Relaxed point defects in MoSSe (Pnma)

Each is one defect in a periodic cell, named by the atoms that it adds and removes. Nearby atoms may have rearranged, and its site needn't be the most stable one. Unless it was free, the lattice is the bulk crystal's, which may come from another functional.

One S vacancy (Mo48S47Se48, charge -2), relaxed in r2SCAN+rVV10:
143
Lattice="0 9.7129 11.1961 0 9.7129 -11.1961 -12.9102 9.7129 0" pbc="T T T"
Mo -9.675 17.026 -10.804
Se -1.52 10.522 -10.658
Se -7.998 13.787 -8.921
Se -7.988 17.047 -8.908
S -11.152 17.119 -8.908
Mo -3.244 10.523 -8.801
Mo -3.238 13.761 -8.804
Mo -9.695 15.41 -7.987
S -1.727 8.905 -7.871
Se -4.945 12.144 -7.867
S -1.727 12.139 -7.871
Se -4.941 15.382 -7.869
Mo -9.643 18.751 -7.936
Se -11.407 18.694 -6.159
Se -11.407 21.787 -6.161
S -8.2 12.158 -6.122
Se -11.408 15.414 -6.133
S -8.198 15.404 -6.125
S -8.148 18.619 -6.12
Mo -3.233 8.907 -6.001
Mo -3.233 12.137 -6.002
Mo -3.227 15.379 -6.005
Mo -9.71 13.782 -5.189
Mo -9.702 17.027 -5.193
Mo -9.667 20.24 -5.18
Se -1.524 7.288 -5.07
S -4.752 10.522 -5.072
Se -1.523 10.522 -5.07
S -4.744 13.761 -5.074
Se -1.524 13.756 -5.071
S -4.74 16.998 -5.074
Se -7.986 10.528 -3.337
S -11.21 13.769 -3.309
Se -7.993 13.777 -3.338
S -11.209 17.017 -3.325
Se -7.995 17.009 -3.328
S -11.196 20.24 -3.324
Se -7.977 20.241 -3.306
S -11.21 23.464 -3.325
Mo -3.236 7.285 -3.207
Mo -3.236 10.522 -3.211
Mo -3.235 13.759 -3.207
Mo -3.233 16.998 -3.204
Mo -9.677 12.154 -2.394
Mo -9.695 15.393 -2.389
Mo -9.691 18.625 -2.382
Mo -9.691 21.856 -2.382
S -1.719 5.666 -2.276
Se -4.941 8.904 -2.271
S -1.721 8.904 -2.276
Se -4.941 12.141 -2.272
S -1.72 12.14 -2.276
Se -4.937 15.379 -2.27
S -1.719 15.378 -2.275
Se -4.937 18.617 -2.268
S -1.718 18.616 -2.272
S -8.132 8.89 -0.553
S -8.132 12.165 -0.553
Se -11.36 8.966 -0.465
Se -11.359 12.089 -0.464
Se -11.393 15.363 -0.517
S -8.181 15.384 -0.523
Se -11.403 18.619 -0.524
S -8.188 18.619 -0.512
Se -11.403 21.862 -0.524
S -8.188 21.861 -0.512
Se -11.393 25.118 -0.517
S -8.18 25.096 -0.523
Mo -3.224 5.665 -0.406
Mo -3.227 8.904 -0.407
Mo -3.227 12.141 -0.407
Mo -3.224 15.38 -0.406
Mo -3.225 18.618 -0.403
Mo -9.559 10.527 0.375
Mo -9.675 13.741 0.394
Mo -9.703 16.996 0.408
Mo -9.704 20.24 0.414
Mo -9.703 23.485 0.407
S -4.742 4.047 0.524
Se -1.519 4.045 0.532
S -4.74 7.284 0.524
Se -1.52 7.285 0.528
S -4.742 10.523 0.525
Se -1.523 10.522 0.529
S -4.741 13.761 0.524
Se -1.521 13.76 0.529
S -4.743 16.998 0.524
Se -1.519 17 0.533
S -4.744 20.236 0.524
Se -7.921 10.527 2.248
S -11.152 13.65 2.289
Se -7.988 13.722 2.288
S -11.213 16.976 2.274
Se -7.998 16.982 2.276
S -11.213 20.241 2.279
Se -8.002 20.241 2.28
S -11.213 23.506 2.273
Mo -3.232 7.285 2.391
Mo -3.234 10.522 2.393
Mo -3.233 13.76 2.391
Mo -3.239 16.997 2.392
Mo -9.695 15.359 3.21
Mo -9.702 18.61 3.206
Mo -9.702 21.871 3.205
S -1.72 5.664 3.323
Se -4.938 8.903 3.328
S -1.717 8.903 3.322
Mo -9.645 12.018 3.259
Se -4.938 12.141 3.328
S -1.718 12.142 3.322
Se -4.942 15.376 3.327
S -1.721 15.38 3.323
Se -4.945 18.614 3.329
S -8.149 12.15 5.074
Se -11.408 15.355 5.064
S -8.198 15.365 5.072
Se -11.406 18.614 5.073
S -8.2 18.611 5.075
Se -11.406 21.868 5.072
Mo -3.224 8.904 5.191
Mo -3.224 12.141 5.191
Mo -3.228 15.379 5.191
Mo -9.702 13.741 6.002
Mo -9.711 16.987 6.008
Mo -9.705 20.241 6.004
Se -1.522 7.283 6.128
S -4.739 10.522 6.124
Se -1.521 10.522 6.129
S -4.741 13.759 6.123
Se -1.522 13.761 6.128
S -4.745 16.996 6.122
Se -7.996 13.759 7.867
S -11.21 16.999 7.888
Se -7.993 16.991 7.859
S -11.195 20.241 7.886
Mo -3.232 10.522 7.992
Mo -3.233 13.759 7.992
Mo -9.695 15.374 8.807
Mo -9.677 18.615 8.803
Se -4.937 12.14 8.928
S -1.718 12.141 8.924
Se -4.938 15.378 8.927
Mo -3.224 12.141 10.793
